Relaxed point defects in GaTe (C2/m)

Each is one defect in a periodic cell, named by the atoms that it adds and removes. Nearby atoms may have rearranged, and its site needn't be the most stable one. Unless it was free, the lattice is the bulk crystal's, which may come from another functional.

One interstitial Te atom (Ga24Te25, charge -1, atomic moments summing to 0.6 μB), loosely relaxed in r2SCAN+rVV10:
49
Lattice="-8.7897 6.1254 0.1771 -2.5641 4.0836 10.2195 8.7897 10.2089 -0.1771" pbc="T T T"
Te 2.526 10.185 0.251
Te 2.639 14.261 0.386
Te 2.584 6.146 0.519
Te -6.203 8.173 0.596
Ga 0.844 8.167 0.748
Ga 0.886 4.1 0.782
Ga 0.918 12.251 0.775
Ga -7.846 6.092 1.018
Te 5.585 12.356 2.785
Ga 3.389 10.362 2.875
Ga 3.651 14.224 2.868
Ga 3.441 6.255 3.033
Ga -5.326 8.234 3.123
Te -0.28 8.059 3.16
Te 5.127 8.275 3.234
Te -0.107 12.254 3.228
Te -0.064 4.088 3.291
Te -3.625 6.185 3.285
Te -3.659 10.3 3.323
Te 0.059 16.203 3.329
Ga 1.317 6.185 4.186
Ga 1.234 10.071 4.223
Ga -7.417 8.123 4.327
Ga 1.67 13.934 4.279
Ga 5.755 12.328 5.438
Te 3.326 11.708 5.569
Ga -3.99 6.091 5.899
Ga -3.982 10.278 5.938
Ga -4.084 14.562 6.006
Te 1.065 6.154 6.831
Te -2.586 8.155 6.815
Te -2.609 12.353 6.846
Te 0.883 14.329 6.831
Te -2.326 4.236 6.939
Te -7.693 8.146 6.965
Te -2.256 16.299 6.961
Ga 2.612 8.327 7.103
Ga -6.066 6.021 7.153
Te 0.54 10.009 7.162
Ga -6.055 10.223 7.175
Ga 2.033 12.119 7.697
Ga 5.351 14.276 9.229
Ga -3.48 8.186 9.344
Ga -3.519 12.263 9.345
Ga -3.46 16.373 9.383
Te -5.155 6.104 9.64
Te -5.214 10.211 9.701
Te 3.642 12.267 9.756
Te -5.173 14.35 9.764
